Relaxed crystal structures

TeI (C2/m), relaxed in optB86b-vdW:
{"group": "C2/m", "cell": {"a": 15.483, "b": 4.208, "c": 12.013, "beta": 128.61}, "sites": [["Te", "4i", 0.0806, 0, 0.3442], ["Te", "4i", 0.3009, 0, 0.6842], ["I", "4i", 0.1075, 0, 0.9453], ["I", "4i", 0.347, 0, 0.3117]]}

AuTeI (P21/c), relaxed in optB86b-vdW:
{"group": "P2_1/c", "cell": {"a": 9.189, "b": 6.44, "c": 7.279, "beta": 111.03}, "sites": [["Au", "4e", 0.1239, 0.2504, 0.969], ["Te", "4e", 0.144, 0.9427, 0.2246], ["I", "4e", 0.3775, 0.451, 0.2225]]}

GaTeI (Pnnm), relaxed in optB86b-vdW:
{"group": "Pnnm", "cell": {"a": 6.174, "b": 16.141, "c": 4.154}, "sites": [["Ga", "4g", 1.0106, 0.3038, 0], ["Te", "4g", 0.2455, 0.1649, 0], ["I", "4g", 0.2721, 0.428, 0]]}

TeIBr (P21/m), relaxed in optB86b-vdW:
{"group": "P2_1/m", "cell": {"a": 6.023, "b": 4.217, "c": 8.692, "beta": 108.62}, "sites": [["Te", "2e", 0.8742, 0.25, 0.0692], ["Br", "2e", 0.5916, 0.75, 0.2066], ["I", "2e", 0.1947, 0.25, 0.3791]]}

TeIBr (P21/c), relaxed in optB86b-vdW:
{"group": "P2_1/c", "cell": {"a": 11.2, "b": 4.413, "c": 9.441, "beta": 86.2}, "sites": [["Te", "4e", 0.1493, 0.2489, 0.8826], ["Br", "4e", 0.1383, 0.6013, 0.1334], ["I", "4e", 0.3896, 0.148, 0.8981]]}

TeIBr (P21/c), relaxed in optB86b-vdW:
{"group": "P2_1/c", "cell": {"a": 8.735, "b": 6.389, "c": 9.096, "beta": 107.92}, "sites": [["Te", "4e", 0.1514, 0.2511, 0.9952], ["Br", "4e", 0.1441, 0.989, 0.2487], ["I", "4e", 0.3773, 0.5148, 0.1811]]}

TeICl (P21/m), relaxed in optB86b-vdW:
{"group": "P2_1/m", "cell": {"a": 5.76, "b": 4.201, "c": 8.583, "beta": 108.5}, "sites": [["Te", "2e", 0.8694, 0.25, 0.0702], ["Cl", "2e", 0.5881, 0.75, 0.1965], ["I", "2e", 0.2063, 0.25, 0.3798]]}

Te3I2 (C2/m), relaxed in optB86b-vdW:
{"group": "C2/m", "cell": {"a": 14.816, "b": 4.249, "c": 7.98, "beta": 129.92}, "sites": [["Te", "2a", 0, 0, 0], ["Te", "4i", 0.6493, 0, -0.0041], ["I", "4i", 0.8404, 0, 0.4408]]}

Te3I2 (C2/m), relaxed in optB86b-vdW:
{"group": "C2/m", "cell": {"a": 7.758, "b": 4.25, "c": 11.508, "beta": 100.77}, "sites": [["Te", "2a", 0, 0, 0], ["Te", "4i", 0.3915, 0, 0.1691], ["I", "4i", 0.6626, 0, 0.3697]]}

TeIBr (Pnma), relaxed in optB86b-vdW:
{"group": "Pnma", "cell": {"a": 16.702, "b": 4.219, "c": 5.966}, "sites": [["Te", "4c", 0.0342, 0.25, 0.8399], ["Br", "4c", 0.3973, 0.25, 0.9938], ["I", "4c", 0.1877, 0.25, 0.0152]]}

Te3I4Br4 (C2/m), relaxed in optB86b-vdW:
{"group": "C2/m", "cell": {"a": 12.586, "b": 13.947, "c": 5.145, "beta": 111.07}, "sites": [["Te", "2a", 0, 0, 0], ["Te", "4i", 0.2475, 0, 0.8154], ["I", "8j", 0.3681, 0.1462, 0.1516], ["Br", "8j", 0.1107, 0.1425, 0.3615]]}

Te3I4Br4 (C2/m), relaxed in optB86b-vdW:
{"group": "C2/m", "cell": {"a": 7.83, "b": 10.882, "c": 9.805, "beta": 92.29}, "sites": [["Te", "2a", 0, 0, 0], ["Te", "4i", 0.6647, 0, 0.1779], ["I", "8j", 0.7785, 0.1802, 0.3549], ["Br", "4i", 0.1996, 0, 0.2273], ["Br", "4g", 0, 0.2577, 0]]}

TeIBr (P21/m), relaxed in r2SCAN:
{"group": "P2_1/m", "cell": {"a": 6.149, "b": 4.286, "c": 8.679, "beta": 108.12}, "sites": [["Te", "2e", 0.876, 0.25, 0.0663], ["Br", "2e", 0.6043, 0.75, 0.2032], ["I", "2e", 0.1877, 0.25, 0.3694]]}

TeI2Br (C2/m), relaxed in optB86b-vdW:
{"group": "C2/m", "cell": {"a": 9.25, "b": 14.849, "c": 5.048, "beta": 103.83}, "sites": [["Te", "4i", 0.1562, 0, 0.3789], ["I", "8j", 0.3217, 0.1355, 0.689], ["Br", "4g", 0, 0.1385, 0]]}
